Relaxed surfaces of KGa5Te8 (P2)

Miller indices refer to the conventional cell with roughly a = 5.9 Å, b = 5.9 Å, c = 14.0 Å, beta = 102.3°. A slab's termination, or an adsorbate's site, needn't be the most stable one. Unless it was free, the lattice is the bulk crystal's, which may come from another functional.

A (010) slab (20 Ga, 4 K and 32 Te atoms), relaxed in r2SCAN with the first 22 atoms held:
56
Lattice="11.8293 0 0 2.9097 13.685 0 0 0 27.3865" pbc="T T F"
Te 4.413 4.637 12.196
Te 10.328 4.637 12.196
K 1.455 6.842 12.169
K 7.369 6.842 12.169
Te 4.411 9.048 12.196
Te 10.326 9.048 12.196
Te 1.571 1.447 12.287
Te 7.486 1.447 12.287
Te 7.253 12.238 12.287
Te 13.168 12.238 12.287
Ga 5.876 3.098 13.693
Ga 11.791 3.098 13.693
Ga 2.948 10.587 13.693
Ga 8.863 10.587 13.693
Te 4.323 1.379 15.038
Te 10.238 1.379 15.038
Te 4.501 12.306 15.038
Te 10.416 12.306 15.038
Te 1.477 4.641 15.13
Te 7.391 4.641 15.13
Te 7.348 9.044 15.13
Te 13.262 9.044 15.13
Te 8.468 4.89 8.917
Te 12.185 8.795 8.917
Te 1.496 4.427 9.005
Te 7.328 9.258 9.005
Te 10.09 1.456 9.111
Te 5.006 1.722 9.13
Te 3.818 11.963 9.13
Te 10.563 12.229 9.111
Ga 10.849 3.898 9.766
Ga 9.805 9.787 9.766
Ga 7.591 2.675 9.906
Ga 13.062 11.01 9.906
Ga 3.042 3.062 10.605
Ga 5.783 10.623 10.605
Ga 11.71 0.133 10.731
Ga 8.944 13.552 10.731
Ga 3.041 3.026 16.621
Ga 8.819 3.004 16.632
Ga 5.783 10.659 16.621
Ga 11.834 10.681 16.632
Ga 6.014 0.09 16.686
Ga 14.639 13.595 16.686
Ga 12.42 4.093 17.658
Ga 8.233 9.592 17.658
Te 1.379 1.54 18.125
Te 7.445 12.145 18.125
Te 7.361 1.601 18.271
Te 10.041 4.673 18.284
Te 10.613 9.012 18.284
Te 13.292 12.084 18.271
K 6.426 5.238 18.415
K 2.398 8.447 18.415
Te 2.99 4.828 18.612
Te 5.834 8.857 18.612
